Relaxed structures: Im-3m Ta(110) on P-3m1 CaMg2As2(0001)

13 cells of Ta(110) on 6 of CaMg2As2(0001), with [1-15] along [11-20]; the film is strained by +2.4% and −4.3% in the plane and +1.1% along its normal. The learned potential PET-MAD placed the film on the substrate, for up to three pairs of terminations. DFT then relaxed up to 6 Å on each side of the interface, with the rest of the substrate held and the rest of the film rigid, and the same atoms of each slab alone.

The interface (As36Ca18Mg36Ta65), relaxed in r2SCAN+rVV10:
155
Lattice="-8.6709 0 0 2.1677 -11.2638 0 0 0 44.8" pbc="T T F"
Mg -4.338 -10.008 7.054
Mg -0.003 -10.008 7.054
Mg -6.506 -6.253 7.054
Mg -2.17 -6.253 7.054
Mg -4.338 -2.499 7.054
Mg -0.003 -2.499 7.054
As -6.505 -8.758 7.673
As -2.17 -8.758 7.673
As -4.337 -5.003 7.673
As -0.002 -5.003 7.673
As -6.505 -1.248 7.673
As -2.17 -1.248 7.673
Ca -6.5 -11.26 9.508
Ca -2.164 -11.26 9.508
Ca -4.332 -7.505 9.508
Ca 0.004 -7.505 9.508
Ca -6.5 -3.75 9.508
Ca -2.164 -3.75 9.508
As -4.335 -10.013 11.255
As 0 -10.013 11.255
As -6.503 -6.258 11.255
As -2.167 -6.258 11.255
As -4.335 -2.504 11.255
As 0 -2.504 11.255
Mg -6.503 -8.761 12.074
Mg -2.168 -8.761 12.074
Mg -4.335 -5.006 12.074
Mg 0 -5.006 12.074
Mg -6.503 -1.252 12.074
Mg -2.168 -1.252 12.074
Mg -4.335 -10.012 13.976
Mg 0 -10.012 13.976
Mg -6.503 -6.258 13.976
Mg -2.168 -6.258 13.976
Mg -4.335 -2.503 13.976
Mg 0 -2.503 13.976
As -6.503 -8.761 14.794
As -2.168 -8.761 14.794
As -4.335 -5.006 14.794
As 0 -5.006 14.794
As -6.503 -1.252 14.794
As -2.168 -1.252 14.794
Ca -4.335 -7.509 16.574
Ca 0 -7.509 16.574
Ca -6.503 -3.755 16.574
Ca -2.168 -3.755 16.574
Ca -4.335 0 16.574
Ca 0 0 16.574
As -4.335 -10.012 18.354
As 0 -10.012 18.354
As -6.503 -6.258 18.354
As -2.168 -6.258 18.354
As -4.335 -2.503 18.354
As 0 -2.503 18.354
Mg -6.503 -8.761 19.173
Mg -2.168 -8.761 19.173
Mg -4.335 -5.006 19.173
Mg 0 -5.006 19.173
Mg -6.503 -1.252 19.173
Mg -2.168 -1.252 19.173
Mg -4.335 -10.012 21.075
Mg 0 -10.012 21.075
Mg -6.503 -6.258 21.075
Mg -2.168 -6.258 21.075
Mg -4.335 -2.503 21.075
Mg 0 -2.503 21.075
As -6.449 -8.731 21.862
As -2.194 -8.73 21.933
As -0.032 -5.022 21.869
As -6.462 -1.262 21.881
As -2.197 -1.265 21.851
As -4.337 -5.006 21.976
Ca 0.116 -7.492 23.549
Ca -6.636 -3.834 23.543
Ca -8.602 -0.013 23.468
Ca -2.212 -3.671 23.636
Ca -2.213 -11.234 23.753
Ca -4.312 -7.455 23.979
As 0.125 -10.01 24.813
As -0.03 -2.494 24.971
As -6.633 -6.234 25.678
As -4.222 -9.919 25.905
Mg -1.692 -8.974 26.247
Mg -6.708 -8.919 26.209
Mg -0.019 -4.755 26.267
Mg -4.742 -4.528 26.277
Mg -6.845 -1.291 26.304
Mg -1.582 -0.861 26.285
As -2.47 -6.127 26.552
As -4.152 -1.885 26.588
Ta -2.841 -10.708 28.512
Ta -5.109 -9.026 28.626
Ta 1.217 -7.244 28.6
Ta -6.663 -4.693 28.65
Ta -0.232 -2.833 28.65
Ta 0.306 -9.788 28.656
Ta -4.303 -6.397 28.655
Ta -3.376 -3.789 28.672
Ta -1.971 -8.072 28.835
Ta -1.085 -5.428 28.805
Ta -5.803 -2.141 28.793
Ta -2.684 -1.126 28.843
Ta -8.188 -0.26 28.779
Ta -4.37 -11.12 30.992
Ta -1.246 -10.268 30.994
Ta -6.737 -9.383 30.986
Ta -3.57 -8.527 31.019
Ta -0.368 -7.644 31.027
Ta -5.888 -6.812 30.993
Ta -2.728 -5.938 31.042
Ta -5.037 -4.214 30.983
Ta -1.861 -3.324 31.007
Ta -7.402 -2.46 31.044
Ta 0.489 -5.062 31.055
Ta -4.242 -1.604 31.063
Ta -1.053 -0.697 31.065
Ta -2.803 -10.687 33.38
Ta 0.365 -9.821 33.38
Ta -5.138 -8.954 33.38
Ta -1.969 -8.088 33.38
Ta 1.199 -7.221 33.38
Ta -4.304 -6.355 33.38
Ta -1.136 -5.489 33.38
Ta -6.638 -4.622 33.38
Ta -3.47 -3.756 33.38
Ta -0.302 -2.889 33.38
Ta -5.805 -2.023 33.38
Ta -2.636 -1.156 33.38
Ta -8.139 -0.29 33.38
Ta -4.388 -11.12 35.761
Ta -1.22 -10.253 35.761
Ta -6.723 -9.387 35.761
Ta -3.555 -8.52 35.761
Ta -0.386 -7.654 35.761
Ta -5.889 -6.787 35.761
Ta -2.721 -5.921 35.761
Ta 0.447 -5.054 35.761
Ta -5.055 -4.188 35.761
Ta -1.887 -3.322 35.761
Ta -7.39 -2.455 35.761
Ta -4.222 -1.589 35.761
Ta -1.053 -0.722 35.761
Ta -2.807 -10.688 37.995
Ta 0.361 -9.822 37.995
Ta -5.142 -8.955 37.995
Ta -1.974 -8.089 37.995
Ta 1.195 -7.223 37.995
Ta -4.308 -6.356 37.995
Ta -1.14 -5.49 37.995
Ta -6.643 -4.623 37.995
Ta -3.474 -3.757 37.995
Ta -0.306 -2.89 37.995
Ta -5.809 -2.024 37.995
Ta -2.641 -1.157 37.995
Ta -8.143 -0.291 37.995

The strained slab of Im-3m Ta(110) alone (Ta65), relaxed in r2SCAN+rVV10:
65
Lattice="-8.6709 0 0 2.1677 -11.2638 0 0 0 22.4" pbc="T T F"
Ta -2.78 -10.614 6.576
Ta 0.389 -9.747 6.576
Ta -5.114 -8.881 6.576
Ta -1.946 -8.014 6.576
Ta 1.222 -7.147 6.576
Ta -4.28 -6.281 6.576
Ta -1.112 -5.415 6.576
Ta -6.615 -4.549 6.576
Ta -3.447 -3.682 6.576
Ta -0.278 -2.816 6.576
Ta -5.781 -1.949 6.576
Ta -2.613 -1.083 6.576
Ta -8.115 -0.216 6.576
Ta -4.364 -11.047 8.836
Ta -1.196 -10.181 8.837
Ta -6.699 -9.314 8.837
Ta -3.531 -8.448 8.837
Ta -0.362 -7.581 8.836
Ta -5.865 -6.715 8.837
Ta -2.697 -5.848 8.836
Ta 0.472 -4.982 8.837
Ta -5.031 -4.115 8.837
Ta -1.863 -3.249 8.837
Ta -7.366 -2.383 8.837
Ta -4.197 -1.516 8.836
Ta -1.029 -0.65 8.836
Ta -2.78 -10.614 11.202
Ta 0.388 -9.748 11.202
Ta -5.114 -8.881 11.202
Ta -1.946 -8.015 11.202
Ta 1.222 -7.148 11.202
Ta -4.281 -6.282 11.202
Ta -1.112 -5.415 11.202
Ta -6.615 -4.549 11.202
Ta -3.447 -3.682 11.202
Ta -0.279 -2.816 11.202
Ta -5.781 -1.95 11.202
Ta -2.613 -1.083 11.202
Ta -8.116 -0.217 11.202
Ta -4.365 -11.046 13.583
Ta -1.197 -10.18 13.583
Ta -6.699 -9.313 13.583
Ta -3.531 -8.447 13.583
Ta -0.363 -7.581 13.583
Ta -5.866 -6.714 13.583
Ta -2.698 -5.848 13.583
Ta 0.471 -4.981 13.583
Ta -5.032 -4.115 13.583
Ta -1.864 -3.248 13.583
Ta -7.366 -2.382 13.583
Ta -4.198 -1.515 13.583
Ta -1.03 -0.649 13.583
Ta -2.784 -10.615 15.817
Ta 0.384 -9.749 15.817
Ta -5.119 -8.882 15.817
Ta -1.95 -8.016 15.817
Ta 1.218 -7.149 15.817
Ta -4.285 -6.283 15.817
Ta -1.117 -5.416 15.817
Ta -6.619 -4.55 15.817
Ta -3.451 -3.684 15.817
Ta -0.283 -2.817 15.817
Ta -5.785 -1.951 15.817
Ta -2.617 -1.084 15.817
Ta -8.12 -0.218 15.817
